Relaxed structures from a DFT study of atomic H adsorbed on hydroxylated monoclinic ZrO2(-111), with 4.5 bridging OH per nm²

They can include metastable forms and reference structures, such as a clean host or a free molecule. Learned potentials proposed many of the starting structures, and made any amorphous part.

A slab (H13O78Zr36, net moment 1 μB), relaxed in r2SCAN+rVV10 with the first 45 atoms held:
127
Lattice="11.9703 0 0 -4.9808 11.1149 0 0 0 27" pbc="T T F"
H 0.136 2.003 5.001
H 6.455 5.707 5.001
H 0.808 9.414 5
H 7.439 2.711 5.131
H 1.79 6.416 5.131
H -3.862 10.115 5.135
O -0.314 2.757 5.399
O 6.005 6.461 5.4
O 0.357 10.167 5.4
O 7.946 3.331 5.665
O 2.297 7.037 5.664
O -3.355 10.739 5.665
O 10.665 0.424 6.316
O 5.014 4.129 6.315
O -0.636 7.834 6.316
O 4.149 0.677 6.63
O 8.146 0.699 6.563
Zr 9.684 2.355 6.648
O -1.501 4.382 6.631
O 2.496 4.404 6.561
Zr 4.033 6.059 6.648
O -3.155 8.109 6.562
O 4.819 8.087 6.63
Zr -1.617 9.764 6.647
Zr 3.741 2.632 7.046
Zr -1.91 6.337 7.046
Zr 4.411 10.042 7.046
Zr 6.226 0.108 7.101
Zr 0.575 3.813 7.1
Zr 6.894 7.518 7.101
O 1.75 2.014 7.175
O 8.07 5.719 7.178
O 2.42 9.424 7.178
Zr 0.501 0.4 7.405
Zr 6.821 4.106 7.405
Zr 1.17 7.811 7.405
O 5.89 2.14 7.743
O 0.24 5.845 7.743
O 6.559 9.55 7.743
O -0.659 2.231 8.026
O 5.661 5.936 8.027
O 0.011 9.641 8.027
O 8.57 3.07 8.241
O 2.919 6.775 8.241
O -2.731 10.48 8.24
O 3.794 3.022 8.975
O -1.865 6.689 8.997
O 4.471 10.419 8.99
O 6.68 0.184 9.306
O 1.02 3.907 9.313
O 7.361 7.587 9.331
O 0.243 0.304 9.544
O 6.571 4.028 9.544
O 0.914 7.729 9.543
Zr 5.554 2.032 9.837
Zr -0.098 5.735 9.846
Zr 6.24 9.432 9.843
O 4.249 0.465 10.03
O 4.927 7.874 10.026
O -1.402 4.161 10.1
Zr -0.269 2.324 10.169
Zr 6.04 6.032 10.184
Zr 0.386 9.744 10.168
Zr 8.616 3.531 10.295
Zr 2.972 7.272 10.255
Zr -2.681 10.961 10.252
O 9.738 1.72 10.431
O 4.085 5.45 10.405
O -1.572 9.13 10.401
Zr 8.419 0.164 10.571
Zr 2.766 3.878 10.565
Zr -2.876 7.558 10.604
O 1.811 1.875 10.852
O 8.109 5.537 10.945
O 2.457 9.299 10.89
O 7.279 1.988 11.075
O 1.647 5.717 11.108
O -4.001 9.399 11.121
O 4.543 2.955 11.402
O -1.087 6.631 11.444
O 5.228 10.293 11.443
O -0.229 2.684 12.192
O 6.082 6.482 12.219
O 0.428 10.177 12.188
O 3.342 7.38 12.393
O -2.323 11.061 12.395
O 8.916 3.566 12.574
O 8.167 0.088 12.687
O 2.426 3.761 12.662
O -3.216 7.451 12.701
Zr 1.517 1.763 13.012
Zr 2.175 9.208 13.026
Zr 7.823 5.449 13.088
O 0.261 0.148 13.323
Zr 4.529 3.26 13.349
Zr 2.144 5.821 13.313
O 0.95 7.623 13.308
Zr -3.531 9.484 13.33
Zr 7.621 2.018 13.393
Zr -1.058 6.994 13.385
Zr 5.293 10.611 13.375
O 5.664 1.435 13.539
O 6.549 3.85 13.456
Zr -1.195 3.725 13.736
O 4.159 5.233 13.782
Zr 4.96 7.24 13.803
O -1.471 8.928 13.801
O 6.484 8.89 13.828
Zr -0.707 10.962 13.775
O 0.218 5.276 13.866
O 9.845 1.528 14.133
O -2.343 5.491 14.148
O 3.997 9.177 14.116
O 3.282 1.784 14.154
O 0.505 2.623 14.704
O 1.1 10.1 14.747
O 6.685 6.297 14.786
O 3.036 6.864 15.04
O -2.649 10.54 15.036
H 9.619 1.578 15.077
H 1.642 10.776 15.184
H 1.876 0.185 15.417
O 7.689 1.736 15.419
H 1.011 3.088 15.374
H 7.2 6.846 15.384
H 2.595 7.623 15.438
H 6.985 2.008 16.011
